Relaxed structures from a DFT study of these cases:
- trimethylaluminium adsorbed on a full inhibitor layer of (dimethylamino)trimethylsilane (bound by SiMe3(NMe2) + H* → SiC3H9* + C2H7N; 2.7 per nm²) on amorphous Al2O3 with 7.2 OH per nm²
- the reaction O-H* + AlMe3 → O-AlMe2* + CH4 (AlMe3 = trimethylaluminium) at a full inhibitor layer of (dimethylamino)trimethylsilane (bound by SiMe3(NMe2) + H* → SiC3H9* + C2H7N; 2.7 per nm²) on amorphous Al2O3 with 7.2 OH per nm²
- the reaction O-[C3H9Si]* + AlMe3 → O-AlMe2* + [C3H9Si]Me (AlMe3 = trimethylaluminium) at a full inhibitor layer of (dimethylamino)trimethylsilane (bound by SiMe3(NMe2) + H* → SiC3H9* + C2H7N; 2.7 per nm²) on amorphous Al2O3 with 7.2 OH per nm²
- the reaction AlMe3 → AlMe2* + Me* (AlMe3 = trimethylaluminium) at a full inhibitor layer of (dimethylamino)trimethylsilane (bound by SiMe3(NMe2) + H* → SiC3H9* + C2H7N; 2.7 per nm²) on amorphous Al2O3 with 7.2 OH per nm²
- trimethylaluminium adsorbed on a full inhibitor layer of (dimethylamino)trimethylsilane (bound by SiMe3(NMe2) + H* → SiC3H9* + C2H7N; 2.7 per nm²), less one molecule per cell, on amorphous Al2O3 with 7.2 OH per nm²
- the reaction O-H* + AlMe3 → O-AlMe2* + CH4 (AlMe3 = trimethylaluminium) at a full inhibitor layer of (dimethylamino)trimethylsilane (bound by SiMe3(NMe2) + H* → SiC3H9* + C2H7N; 2.7 per nm²), less one molecule per cell, on amorphous Al2O3 with 7.2 OH per nm²
- the reaction AlMe3 → AlMe2* + Me* (AlMe3 = trimethylaluminium) at a full inhibitor layer of (dimethylamino)trimethylsilane (bound by SiMe3(NMe2) + H* → SiC3H9* + C2H7N; 2.7 per nm²), less one molecule per cell, on amorphous Al2O3 with 7.2 OH per nm²
- the reaction O-[C3H9Si]* + AlMe3 → O-AlMe2* + [C3H9Si]Me (AlMe3 = trimethylaluminium) at a full inhibitor layer of (dimethylamino)trimethylsilane (bound by SiMe3(NMe2) + H* → SiC3H9* + C2H7N; 2.7 per nm²), less one molecule per cell, on amorphous Al2O3 with 7.2 OH per nm²

They can include metastable forms and reference structures, such as a clean host or a free molecule. Learned potentials proposed many of the starting structures, and made any amorphous part.

A slab (Al37C11H43O61Si3), relaxed in r2SCAN+rVV10 with the first 52 atoms held:
155
Lattice="10.3634 0 0 -0.0736 10.699 0 0 0 30" pbc="T T F"
H 0.559 4.656 6
H 9.607 0.713 6.199
H 5.632 10.403 6.731
O 0.467 5.129 6.829
O 9.748 10.666 6.761
H 9.216 6.821 7.071
O 5.081 10.394 7.52
H 5.85 3.325 7.611
H 1.074 0.032 7.696
O 8.667 6.339 7.703
O 9.895 2.857 7.856
O 7.309 9.059 7.923
O 7.394 1.112 8.008
O 5.21 2.731 8.013
O 2.407 3.369 8.13
Al 9.449 4.684 8.081
Al 1.776 5.05 8.104
O 2.843 6.349 8.106
Al 8.641 10.293 8.097
O 1.708 0.529 8.281
Al 1.059 2.227 8.485
Al 5.694 1.061 8.626
O 7.882 4.029 8.639
O 9.609 8.793 8.656
Al 8.473 2.212 8.85
Al 5.698 9.097 8.78
Al 8.071 7.672 8.858
O 3.776 9.044 9.201
Al 3.864 3.176 9.336
O 0.419 4.942 9.326
O 9.387 0.712 9.424
Al 3.141 7.388 9.432
O 4.031 1.361 9.509
O 6.329 7.542 9.528
Al 2.936 10.63 9.5
O 5.972 10.427 9.972
Al 6.879 4.149 10.114
O 0.801 2.328 10.245
O 5.134 4.168 10.174
Al 10.305 8.272 10.16
O 1.593 7.613 10.329
O 9.011 7.104 10.36
O 7.605 2.534 10.503
O 2.728 4.054 10.619
Al 0.226 0.58 10.739
O 4.096 6.629 10.674
Al 0.954 4.024 10.781
O 1.936 10.629 10.955
O 7.274 5.504 11.122
Al 5.875 6.843 11.183
O 9.971 9.604 11.252
Al 4.009 4.947 11.604
Al 5.867 10.113 11.641
Al 8.893 5.924 11.702
O 10.061 4.531 11.954
Al 7.999 1.797 12.087
Al 1.999 7.282 12.077
O 9.726 1.308 12.22
O 6.36 8.46 12.215
O 4.38 10.557 12.507
O 6.871 0.533 12.59
O 2.481 5.657 12.563
O 5.232 5.971 12.613
O 0.284 7.426 12.653
Al 2.549 10.396 12.693
O 4.491 3.585 12.781
Al 10.098 9.13 12.899
O 2.744 8.537 13.072
O 7.595 3.088 13.178
O 2.284 1.435 13.315
O 8.617 5.911 13.497
O 0.889 10.223 13.537
Al 0.361 1.196 13.742
Al 3.508 2.54 13.775
Al 6.001 3.348 13.794
Al 9.693 4.327 13.818
Al 7.083 8.558 13.904
O 8.828 8.587 13.943
Al 5.39 0.244 14.044
Al 2.257 5.419 14.295
Al 5.141 6.182 14.312
O 0.204 2.856 14.431
Al 9.939 7.029 14.418
O 5.057 1.917 14.493
O 0.548 5.5 14.512
H 1.641 3.348 14.822
O 2.589 3.727 14.763
O 6.501 7.17 14.794
O 6.016 4.738 14.895
O 3.498 6.578 14.874
O 3.89 9.991 14.902
O 6.651 10.039 14.851
O 9.42 0.796 15
Al 2.824 8.354 14.956
Al 7.631 5.615 15.1
O 0.979 8.009 15.166
O 8.621 4.129 15.304
Al 9.181 2.483 15.728
H 3.841 10.207 15.845
Al 8.086 0 15.881
O 8.859 6.73 15.904
H 0.883 8.157 16.118
H 8.551 7.568 16.301
H 1.863 1.418 16.473
O 7.746 1.599 16.625
O 2.876 8.546 16.721
H 0.779 5.304 16.846
O 8.383 9.367 16.945
H 3.159 2.378 17.205
H 2.478 4.902 17.187
H 5.855 7.295 17.191
C 2.195 1.9 17.399
O 9.814 2.769 17.429
H 6.249 4.253 17.364
C 1.46 4.878 17.585
H 4.532 6.18 17.564
H 5.78 10.038 17.55
H 4.355 0.279 17.652
H 7.772 5.087 17.7
C 5.049 7.083 17.899
C 7.104 4.288 18.045
H 0.24 7.287 17.999
Si 3.858 8.517 18.02
H 2.348 1.102 18.126
Al 8.038 2.561 18.138
Si 0.956 3.146 18.06
H 0.838 10.037 18.114
C 4.829 10.133 18.079
H 10.142 0.645 18.464
H 1.44 5.525 18.463
H 9.066 6.6 18.52
Si 8.972 9.118 18.471
C 9.751 7.436 18.661
C -0.009 10.332 18.741
H 5.509 6.846 18.859
H 6.72 4.613 19.017
H 5.06 10.416 19.108
H 2.305 7.419 19.622
C 2.906 8.331 19.614
H 6.932 8.366 19.613
H 10.135 7.387 19.686
H 2.241 9.172 19.812
C 7.638 9.184 19.768
H 7.084 10.116 19.787
H 0.33 10.349 19.779
C 0.878 3.069 19.916
C 8.001 1.858 19.967
H 6.975 1.59 20.244
H 8.644 1.03 20.257
H 0.579 2.095 20.302
H 1.87 3.303 20.316
H 0.187 3.818 20.309
H 3.615 8.267 20.445
H 8.26 2.71 20.607
H 8.093 9.046 20.753

A slab (Al36C9H38O61Si3), relaxed in r2SCAN+rVV10 with the first 52 atoms held:
147
Lattice="10.3634 0 0 -0.0736 10.699 0 0 0 27.5" pbc="T T F"
H 0.559 4.656 6
H 9.607 0.713 6.199
H 5.632 10.403 6.731
O 0.467 5.129 6.829
O 9.748 10.666 6.761
H 9.216 6.821 7.071
O 5.081 10.394 7.52
H 5.85 3.325 7.611
H 1.074 0.032 7.696
O 8.667 6.339 7.703
O 9.895 2.857 7.856
O 7.309 9.059 7.923
O 7.394 1.112 8.008
O 5.21 2.731 8.013
O 2.407 3.369 8.13
Al 9.449 4.684 8.081
Al 1.776 5.05 8.104
O 2.843 6.349 8.106
Al 8.641 10.293 8.097
O 1.708 0.529 8.281
Al 1.059 2.227 8.485
Al 5.694 1.061 8.626
O 7.882 4.029 8.639
O 9.609 8.793 8.656
Al 8.473 2.212 8.85
Al 5.698 9.097 8.78
Al 8.071 7.672 8.858
O 3.776 9.044 9.201
Al 3.864 3.176 9.336
O 0.419 4.942 9.326
O 9.387 0.712 9.424
Al 3.141 7.388 9.432
O 4.031 1.361 9.509
O 6.329 7.542 9.528
Al 2.936 10.63 9.5
O 5.972 10.427 9.972
Al 6.879 4.149 10.114
O 0.801 2.328 10.245
O 5.134 4.168 10.174
Al 10.305 8.272 10.16
O 1.593 7.613 10.329
O 9.011 7.104 10.36
O 7.605 2.534 10.503
O 2.728 4.054 10.619
Al 0.226 0.58 10.739
O 4.096 6.629 10.674
Al 0.954 4.024 10.781
O 1.936 10.629 10.955
O 7.274 5.504 11.122
Al 5.875 6.843 11.183
O 9.971 9.604 11.252
Al 4.009 4.947 11.604
Al 5.877 10.12 11.641
Al 8.89 5.926 11.701
O 10.065 4.554 11.953
Al 8.005 1.814 12.092
Al 1.998 7.281 12.085
O 9.726 1.309 12.204
O 6.373 8.455 12.193
O 4.381 10.541 12.505
O 6.869 0.551 12.588
O 2.475 5.651 12.564
O 5.241 5.97 12.614
O 0.292 7.451 12.681
Al 2.546 10.395 12.694
O 4.492 3.6 12.807
Al 10.096 9.15 12.902
O 2.754 8.531 13.079
O 7.601 3.115 13.174
O 2.297 1.44 13.301
O 8.63 5.943 13.505
O 0.89 10.239 13.533
Al 0.373 1.226 13.721
Al 3.503 2.55 13.793
Al 6.012 3.34 13.81
Al 9.709 4.355 13.825
Al 7.08 8.524 13.871
Al 5.363 0.236 14.038
O 8.828 8.626 13.969
Al 2.262 5.398 14.301
Al 5.151 6.149 14.316
O 0.217 2.891 14.361
Al 9.969 7.059 14.448
O 5.052 1.911 14.5
O 0.559 5.527 14.536
H 1.619 3.341 14.839
O 2.58 3.713 14.799
O 6.507 7.155 14.79
O 6.617 9.991 14.801
O 9.42 0.847 14.949
O 6.044 4.726 14.926
O 3.513 6.545 14.86
O 3.87 10.003 14.914
Al 2.865 8.326 14.955
Al 7.656 5.637 15.091
O 1.017 8.035 15.206
O 8.651 4.172 15.34
Al 8.027 10.673 15.7
Al 9.237 2.526 15.764
O 8.868 6.766 15.94
H 3.844 10.16 15.87
H 0.925 8.14 16.163
O 7.601 1.629 16.281
H 8.56 7.601 16.342
O 3.052 8.436 16.711
O 8.429 9.519 16.915
H 7.019 1.881 17
H 0.741 5.601 17.09
O 10.144 2.581 17.224
H 5.828 6.934 17.189
H 2.15 4.561 17.374
H 0.656 0.473 17.583
H 4.507 5.838 17.648
H 1.224 9.517 17.633
H 5.79 9.811 17.602
C 1.249 4.981 17.833
C 5.052 6.741 17.935
Si 3.917 8.226 18.068
C 0.578 10.233 18.141
H 8.378 4.907 18.316
C 4.98 9.747 18.335
H 4.378 10.662 18.291
Si 0.124 3.61 18.433
Si 9.187 9.662 18.379
H 9.654 7.232 18.603
H 1.568 5.618 18.66
H 5.552 6.542 18.887
H 8.498 1.226 18.977
C 8.899 4.348 19.1
H 1.033 10.433 19.114
C 9.125 7.986 19.191
H 1.833 7.629 19.31
H 8.094 7.64 19.311
H 5.44 9.716 19.325
C 8.406 0.241 19.441
H 1.929 2.24 19.444
H 8.226 3.569 19.467
H 7.349 0.03 19.602
C 2.809 8.039 19.57
C 1.012 2.709 19.81
H 9.081 5.04 19.925
H 2.637 9.002 20.055
H 9.585 8.013 20.182
H 0.392 1.927 20.25
H 3.265 7.375 20.308
H 8.888 0.3 20.42
H 1.288 3.405 20.606

A slab (Al37C12H47O61Si3), relaxed in r2SCAN+rVV10 with the first 52 atoms held:
160
Lattice="10.3634 0 0 -0.0736 10.699 0 0 0 30" pbc="T T F"
H 0.559 4.656 6
H 9.607 0.713 6.199
H 5.632 10.403 6.731
O 0.467 5.129 6.829
O 9.748 10.666 6.761
H 9.216 6.821 7.071
O 5.081 10.394 7.52
H 5.85 3.325 7.611
H 1.074 0.032 7.696
O 8.667 6.339 7.703
O 9.895 2.857 7.856
O 7.309 9.059 7.923
O 7.394 1.112 8.008
O 5.21 2.731 8.013
O 2.407 3.369 8.13
Al 9.449 4.684 8.081
Al 1.776 5.05 8.104
O 2.843 6.349 8.106
Al 8.641 10.293 8.097
O 1.708 0.529 8.281
Al 1.059 2.227 8.485
Al 5.694 1.061 8.626
O 7.882 4.029 8.639
O 9.609 8.793 8.656
Al 8.473 2.212 8.85
Al 5.698 9.097 8.78
Al 8.071 7.672 8.858
O 3.776 9.044 9.201
Al 3.864 3.176 9.336
O 0.419 4.942 9.326
O 9.387 0.712 9.424
Al 3.141 7.388 9.432
O 4.031 1.361 9.509
O 6.329 7.542 9.528
Al 2.936 10.63 9.5
O 5.972 10.427 9.972
Al 6.879 4.149 10.114
O 0.801 2.328 10.245
O 5.134 4.168 10.174
Al 10.305 8.272 10.16
O 1.593 7.613 10.329
O 9.011 7.104 10.36
O 7.605 2.534 10.503
O 2.728 4.054 10.619
Al 0.226 0.58 10.739
O 4.096 6.629 10.674
Al 0.954 4.024 10.781
O 1.936 10.629 10.955
O 7.274 5.504 11.122
Al 5.875 6.843 11.183
O 9.971 9.604 11.252
Al 4.009 4.947 11.604
Al 8.899 5.921 11.682
Al 5.888 10.121 11.654
O 10.054 4.54 11.936
Al 8.014 1.838 12.093
Al 2.024 7.345 12.083
O 9.717 1.32 12.2
O 6.334 8.41 12.216
O 4.389 10.585 12.515
O 6.86 0.59 12.603
O 4.477 3.451 12.633
O 2.502 5.715 12.551
O 5.278 5.841 12.68
O 0.345 7.525 12.68
Al 2.538 10.41 12.698
Al 10.094 9.188 12.908
O 2.796 8.577 13.089
O 7.612 3.187 13.155
O 2.248 1.466 13.266
O 8.684 6.062 13.431
O 0.884 10.275 13.541
Al 5.973 3.423 13.607
Al 0.346 1.271 13.725
Al 3.454 2.563 13.719
Al 9.553 4.445 13.846
Al 7.084 8.34 13.89
Al 5.392 0.205 14.043
O 8.812 8.686 13.968
Al 2.204 5.498 14.272
O 0.087 2.949 14.389
Al 5.119 6.037 14.415
Al 9.963 7.079 14.38
O 5.099 1.94 14.513
O 0.511 5.537 14.539
O 2.506 3.788 14.599
H 1.543 3.427 14.696
O 6.604 9.871 14.745
O 9.421 0.854 14.937
O 3.498 6.59 14.893
O 6.539 6.954 14.866
O 3.87 10.054 14.932
Al 2.868 8.377 14.994
O 5.432 4.367 15.064
O 1.05 8.043 15.164
O 8.49 4.255 15.386
Al 8.056 10.569 15.591
Al 9.13 2.549 15.765
H 2.637 1.583 15.902
Al 7.712 5.785 15.914
H 3.788 10.265 15.875
O 9.067 6.969 15.979
H 0.934 8.067 16.124
O 7.507 1.517 16.16
Al 4.972 2.945 16.225
H 8.818 7.845 16.367
C 3.237 2.095 16.662
O 2.971 8.547 16.768
H 5.967 8.674 16.948
O 8.469 9.474 16.863
H 7.132 1.668 17.036
H 0.283 5.577 17.132
H 0.508 0.554 17.235
H 2.548 2.768 17.172
O 9.824 2.655 17.34
H 1.853 4.783 17.259
H 3.489 1.319 17.401
H 5.666 5.864 17.435
H 1.212 9.689 17.528
C 6.744 5.932 17.584
H 5.469 10.209 17.659
C 0.95 5.05 17.816
C 5.509 9.125 17.826
H 6.932 6.948 17.936
C 0.527 10.429 17.943
C 5.852 2.943 17.975
H 6.887 3.26 18.094
H 3.721 5.958 18.185
Si 3.796 8.475 18.173
Si 9.214 9.747 18.32
H 5.732 1.954 18.438
H 6.989 5.261 18.399
Si 0.079 3.562 18.543
H 5.253 3.614 18.602
H 1.246 5.742 18.605
H 9.787 7.343 18.638
H 6.182 8.964 18.67
H 1.063 0.137 18.839
H 8.344 1.267 18.908
C 3.785 6.758 18.923
H 2.076 2.119 19.141
C 9.323 8.127 19.24
H 3.156 10.624 19.336
C 8.344 0.277 19.367
H 8.624 5.08 19.357
H 4.685 6.594 19.521
H 2.924 6.659 19.589
H 8.343 7.763 19.557
C 3.169 9.557 19.566
H 7.241 10.68 19.569
C 1.262 2.625 19.655
C 9.145 4.202 19.734
H 2.18 9.274 19.927
H 8.402 3.446 20
H 9.93 8.252 20.141
H 8.849 0.382 20.332
H 0.73 1.885 20.257
H 1.704 3.345 20.351
H 3.87 9.411 20.395
H 9.646 4.502 20.659

A slab (Al37C12H47O61Si3), relaxed in r2SCAN+rVV10 with the first 52 atoms held:
160
Lattice="10.3634 0 0 -0.0736 10.699 0 0 0 30" pbc="T T F"
H 0.559 4.656 6
H 9.607 0.713 6.199
H 5.632 10.403 6.731
O 0.467 5.129 6.829
O 9.748 10.666 6.761
H 9.216 6.821 7.071
O 5.081 10.394 7.52
H 5.85 3.325 7.611
H 1.074 0.032 7.696
O 8.667 6.339 7.703
O 9.895 2.857 7.856
O 7.309 9.059 7.923
O 7.394 1.112 8.008
O 5.21 2.731 8.013
O 2.407 3.369 8.13
Al 9.449 4.684 8.081
Al 1.776 5.05 8.104
O 2.843 6.349 8.106
Al 8.641 10.293 8.097
O 1.708 0.529 8.281
Al 1.059 2.227 8.485
Al 5.694 1.061 8.626
O 7.882 4.029 8.639
O 9.609 8.793 8.656
Al 8.473 2.212 8.85
Al 5.698 9.097 8.78
Al 8.071 7.672 8.858
O 3.776 9.044 9.201
Al 3.864 3.176 9.336
O 0.419 4.942 9.326
O 9.387 0.712 9.424
Al 3.141 7.388 9.432
O 4.031 1.361 9.509
O 6.329 7.542 9.528
Al 2.936 10.63 9.5
O 5.972 10.427 9.972
Al 6.879 4.149 10.114
O 0.801 2.328 10.245
O 5.134 4.168 10.174
Al 10.305 8.272 10.16
O 1.593 7.613 10.329
O 9.011 7.104 10.36
O 7.605 2.534 10.503
O 2.728 4.054 10.619
Al 0.226 0.58 10.739
O 4.096 6.629 10.674
Al 0.954 4.024 10.781
O 1.936 10.629 10.955
O 7.274 5.504 11.122
Al 5.875 6.843 11.183
O 9.971 9.604 11.252
Al 4.009 4.947 11.604
Al 8.898 5.92 11.682
Al 5.888 10.121 11.659
O 10.052 4.538 11.939
Al 8.01 1.839 12.097
Al 2.019 7.343 12.073
O 9.713 1.317 12.205
O 6.33 8.408 12.229
O 2.489 5.71 12.533
O 4.388 10.598 12.516
O 6.858 0.588 12.619
O 4.488 3.457 12.637
O 5.28 5.847 12.683
O 0.341 7.526 12.675
Al 2.537 10.418 12.69
Al 10.09 9.193 12.909
O 2.801 8.581 13.06
O 2.236 1.475 13.249
O 7.609 3.184 13.164
O 8.681 6.064 13.431
O 0.89 10.273 13.537
Al 5.973 3.416 13.634
Al 0.344 1.267 13.731
Al 3.451 2.56 13.698
Al 9.546 4.442 13.855
Al 7.077 8.324 13.912
O 8.803 8.695 13.966
Al 5.389 0.207 14.054
Al 2.198 5.497 14.252
O 0.075 2.942 14.401
Al 5.119 6.032 14.417
Al 9.965 7.08 14.371
O 5.069 1.944 14.528
O 0.51 5.534 14.545
O 2.506 3.789 14.579
H 1.551 3.426 14.694
O 6.587 9.853 14.766
O 3.491 6.591 14.851
O 6.537 6.934 14.911
Al 2.872 8.378 14.943
O 3.854 10.071 14.918
O 9.441 0.832 14.954
O 5.427 4.372 15.086
O 1.055 8.048 15.137
O 8.489 4.255 15.394
Al 8.059 10.556 15.588
Al 9.118 2.536 15.77
H 2.584 1.617 15.931
H 3.781 10.219 15.875
Al 7.737 5.79 15.95
O 9.08 6.997 15.962
O 7.491 1.51 16.101
H 0.944 8.068 16.097
Al 4.91 2.962 16.235
H 8.832 7.867 16.365
C 3.159 2.163 16.687
O 3.018 8.54 16.704
H 7.065 1.68 16.95
O 8.453 9.48 16.889
H 2.463 2.875 17.132
H 4.689 5.931 17.228
H 1.412 4.818 17.291
H 0.575 0.587 17.393
O 9.749 2.601 17.377
H 5.984 8.98 17.443
H 3.373 1.423 17.472
H 10.258 5.657 17.51
H 1.156 9.641 17.483
C 7.18 5.921 17.799
H 3.085 5.715 17.946
C 5.846 2.866 17.953
C 0.635 5.046 18.027
C 4.039 6.229 18.05
H 6.815 6.938 17.961
C 0.543 10.381 18
H 6.874 3.204 18.068
Si 3.733 8.071 18.088
H 6.465 5.243 18.239
C 5.296 9.077 18.287
H 5.765 1.852 18.367
H 8.106 5.836 18.37
Si 9.19 9.767 18.353
H 5.02 10.134 18.381
H 5.237 3.479 18.628
Si 10.268 3.449 18.668
H 1.082 5.64 18.827
H 8.259 1.288 18.869
H 9.777 7.387 18.856
H 1.064 10.632 18.923
H 4.506 5.894 18.978
H 2.079 2.217 19.155
H 5.844 8.808 19.193
C 8.287 0.309 19.346
C 9.257 8.201 19.361
H 1.678 8.001 19.508
H 7.192 10.667 19.519
H 7.983 4.132 19.576
H 8.262 7.844 19.632
C 2.695 8.381 19.611
C 1.206 2.572 19.698
H 2.635 9.439 19.869
C 8.947 3.806 19.956
H 0.769 1.724 20.23
H 8.758 0.442 20.324
H 9.798 8.413 20.289
H 1.548 3.282 20.459
H 3.158 7.862 20.457
H 8.781 2.928 20.584
H 9.321 4.602 20.608

A slab (Al37C12H47O61Si3), relaxed in r2SCAN+rVV10 with the first 52 atoms held:
160
Lattice="10.3634 0 0 -0.0736 10.699 0 0 0 30" pbc="T T F"
H 0.559 4.656 6
H 9.607 0.713 6.199
H 5.632 10.403 6.731
O 0.467 5.129 6.829
O 9.748 10.666 6.761
H 9.216 6.821 7.071
O 5.081 10.394 7.52
H 5.85 3.325 7.611
H 1.074 0.032 7.696
O 8.667 6.339 7.703
O 9.895 2.857 7.856
O 7.309 9.059 7.923
O 7.394 1.112 8.008
O 5.21 2.731 8.013
O 2.407 3.369 8.13
Al 9.449 4.684 8.081
Al 1.776 5.05 8.104
O 2.843 6.349 8.106
Al 8.641 10.293 8.097
O 1.708 0.529 8.281
Al 1.059 2.227 8.485
Al 5.694 1.061 8.626
O 7.882 4.029 8.639
O 9.609 8.793 8.656
Al 8.473 2.212 8.85
Al 5.698 9.097 8.78
Al 8.071 7.672 8.858
O 3.776 9.044 9.201
Al 3.864 3.176 9.336
O 0.419 4.942 9.326
O 9.387 0.712 9.424
Al 3.141 7.388 9.432
O 4.031 1.361 9.509
O 6.329 7.542 9.528
Al 2.936 10.63 9.5
O 5.972 10.427 9.972
Al 6.879 4.149 10.114
O 0.801 2.328 10.245
O 5.134 4.168 10.174
Al 10.305 8.272 10.16
O 1.593 7.613 10.329
O 9.011 7.104 10.36
O 7.605 2.534 10.503
O 2.728 4.054 10.619
Al 0.226 0.58 10.739
O 4.096 6.629 10.674
Al 0.954 4.024 10.781
O 1.936 10.629 10.955
O 7.274 5.504 11.122
Al 5.875 6.843 11.183
O 9.971 9.604 11.252
Al 4.009 4.947 11.604
Al 5.863 10.109 11.639
Al 8.889 5.93 11.698
O 10.064 4.54 11.945
Al 7.986 1.802 12.089
Al 2 7.28 12.083
O 9.715 1.314 12.224
O 6.36 8.456 12.208
O 4.377 10.551 12.506
O 6.866 0.527 12.595
O 2.488 5.656 12.573
O 5.234 5.965 12.611
O 0.287 7.428 12.658
Al 2.538 10.402 12.705
O 4.497 3.572 12.769
Al 10.1 9.125 12.898
O 7.581 3.118 13.137
O 2.719 8.553 13.079
O 2.29 1.429 13.318
O 8.63 5.925 13.49
O 0.846 10.247 13.571
Al 0.323 1.211 13.749
Al 3.524 2.528 13.771
Al 6.005 3.359 13.777
Al 9.715 4.354 13.787
Al 7.087 8.544 13.893
O 8.829 8.603 13.945
Al 5.397 0.234 14.033
Al 2.277 5.419 14.316
Al 5.153 6.178 14.312
O 0.276 2.885 14.401
Al 9.954 7.031 14.437
O 5.08 1.911 14.496
O 0.566 5.502 14.519
H 1.703 3.352 14.844
O 2.643 3.727 14.77
O 6.512 7.163 14.787
O 6.03 4.734 14.892
O 3.516 6.592 14.86
O 3.889 9.993 14.905
O 6.645 10.014 14.852
O 9.28 0.946 15.049
Al 2.832 8.349 14.971
Al 7.644 5.617 15.099
O 0.987 8.017 15.179
O 8.646 4.131 15.263
Al 9.421 2.63 15.768
O 8.866 6.72 15.901
H 3.847 10.199 15.851
Al 8.02 10.621 15.89
H 0.882 8.158 16.131
H 8.588 7.566 16.313
O 2.903 8.515 16.732
O 8.544 9.284 16.862
O 7.345 1.207 16.963
H 2.965 4.867 17.02
H 6.387 1.151 17.07
H 1.19 4.819 17.165
H 5.953 7.443 17.241
O 9.628 2.54 17.434
H 6.107 4.014 17.382
H 5.611 10.068 17.378
H 7.612 4.918 17.595
H 4.714 6.218 17.551
H 4.169 0.268 17.739
C 2.119 5.094 17.675
H 2.111 6.17 17.842
C 5.148 7.15 17.92
H 1.844 1.982 17.968
H 3.582 2.364 18.043
C 6.99 4.118 18.021
H 0.216 7.091 18
Si 3.865 8.503 18.049
H 1.001 10.045 18.05
C 4.76 10.157 18.058
Al 8.101 2.495 18.273
H 10.29 0.649 18.361
Si 9.119 9.112 18.418
C 2.65 2.332 18.618
H 8.999 6.621 18.608
C 9.777 7.385 18.676
C 0.135 10.335 18.654
H 5.599 6.92 18.888
H 6.641 4.504 18.984
H 5.148 10.433 19.039
Si 2.285 4.061 19.234
H 2.776 1.603 19.422
H 7.011 8.505 19.529
H 10.218 3.946 19.586
C 2.924 8.337 19.649
H 7.233 10.26 19.577
H 4.655 4.64 19.714
H 10.182 7.348 19.693
H 2.252 7.478 19.668
C 7.743 9.304 19.655
H 0.456 10.37 19.698
H 2.335 9.229 19.864
C 8.069 1.907 20.144
C 0.711 4.14 20.233
C 3.725 4.635 20.284
H 8.792 1.146 20.44
H 7.081 1.573 20.478
H 3.644 8.211 20.464
H 8.29 2.805 20.734
H 0.579 5.124 20.688
H 3.567 5.64 20.68
H 8.145 9.231 20.669
H 0.703 3.397 21.034
H 3.863 3.963 21.136

A slab (Al37C8H35O61Si2), relaxed in r2SCAN+rVV10 with the first 52 atoms held:
143
Lattice="10.3634 0 0 -0.0736 10.699 0 0 0 30" pbc="T T F"
H 0.559 4.656 6
H 9.607 0.713 6.199
H 5.632 10.403 6.731
O 0.467 5.129 6.829
O 9.748 10.666 6.761
H 9.216 6.821 7.071
O 5.081 10.394 7.52
H 5.85 3.325 7.611
H 1.074 0.032 7.696
O 8.667 6.339 7.703
O 9.895 2.857 7.856
O 7.309 9.059 7.923
O 7.394 1.112 8.008
O 5.21 2.731 8.013
O 2.407 3.369 8.13
Al 9.449 4.684 8.081
Al 1.776 5.05 8.104
O 2.843 6.349 8.106
Al 8.641 10.293 8.097
O 1.708 0.529 8.281
Al 1.059 2.227 8.485
Al 5.694 1.061 8.626
O 7.882 4.029 8.639
O 9.609 8.793 8.656
Al 8.473 2.212 8.85
Al 5.698 9.097 8.78
Al 8.071 7.672 8.858
O 3.776 9.044 9.201
Al 3.864 3.176 9.336
O 0.419 4.942 9.326
O 9.387 0.712 9.424
Al 3.141 7.388 9.432
O 4.031 1.361 9.509
O 6.329 7.542 9.528
Al 2.936 10.63 9.5
O 5.972 10.427 9.972
Al 6.879 4.149 10.114
O 0.801 2.328 10.245
O 5.134 4.168 10.174
Al 10.305 8.272 10.16
O 1.593 7.613 10.329
O 9.011 7.104 10.36
O 7.605 2.534 10.503
O 2.728 4.054 10.619
Al 0.226 0.58 10.739
O 4.096 6.629 10.674
Al 0.954 4.024 10.781
O 1.936 10.629 10.955
O 7.274 5.504 11.122
Al 5.875 6.843 11.183
O 9.971 9.604 11.252
Al 4.009 4.947 11.604
Al 5.86 10.113 11.64
Al 8.891 5.927 11.698
O 10.069 4.54 11.95
Al 7.985 1.802 12.09
Al 2.003 7.286 12.082
O 9.714 1.316 12.222
O 6.356 8.458 12.204
O 4.376 10.555 12.512
O 6.866 0.527 12.597
O 2.483 5.657 12.563
O 5.233 5.962 12.609
O 0.293 7.432 12.662
Al 2.537 10.41 12.707
O 4.483 3.577 12.784
Al 10.103 9.128 12.898
O 7.575 3.121 13.131
O 2.725 8.556 13.08
O 2.292 1.436 13.33
O 8.637 5.925 13.489
O 0.847 10.253 13.568
Al 0.314 1.215 13.752
Al 3.52 2.534 13.799
Al 6.002 3.364 13.775
Al 9.718 4.359 13.796
Al 7.088 8.548 13.886
O 8.83 8.603 13.939
Al 5.398 0.234 14.039
Al 2.278 5.414 14.3
Al 5.152 6.177 14.31
O 0.273 2.889 14.405
Al 9.958 7.038 14.44
O 5.087 1.915 14.507
O 0.572 5.508 14.533
O 2.638 3.735 14.807
O 6.514 7.163 14.77
H 1.696 3.358 14.867
O 6.032 4.738 14.891
O 3.511 6.579 14.859
O 3.896 9.999 14.913
O 6.647 10.01 14.856
O 9.266 0.95 15.035
Al 2.84 8.345 14.969
Al 7.645 5.623 15.092
O 0.991 8.03 15.181
O 8.64 4.134 15.268
Al 9.412 2.628 15.775
O 8.862 6.724 15.895
H 3.857 10.162 15.869
Al 8.027 10.611 15.892
H 0.872 8.196 16.128
H 8.594 7.573 16.31
O 2.95 8.503 16.721
O 8.614 9.285 16.841
H 6.402 1.318 16.933
O 7.35 1.158 16.994
H 6.211 3.899 17.224
H 6.045 7.664 17.182
O 9.638 2.522 17.433
H 4.949 6.282 17.384
C 5.282 7.225 17.829
H 5.249 10.39 17.783
H 7.493 4.891 17.91
H 1.109 9.965 17.932
H 0.283 7.05 17.988
C 6.903 3.976 18.068
Si 3.834 8.379 18.088
H 0.102 0.615 18.312
Al 8.146 2.453 18.321
H 3.719 0.141 18.418
Si 9.217 9.109 18.388
H 9.023 6.624 18.516
C 4.454 10.106 18.482
C 9.822 7.358 18.636
C 0.285 10.285 18.579
H 5.755 6.963 18.778
H 6.292 4.166 18.957
H 2.452 6.724 19.314
C 2.84 7.724 19.519
H 4.887 10.179 19.482
H 7.299 10.276 19.469
H 7.144 8.517 19.552
C 7.847 9.349 19.623
H 0.659 10.292 19.606
H 10.182 7.279 19.666
H 1.998 8.365 19.775
C 8.287 1.887 20.189
H 9.031 1.121 20.407
H 3.485 7.652 20.399
H 7.342 1.575 20.641
H 8.241 9.367 20.642
H 8.596 2.79 20.733
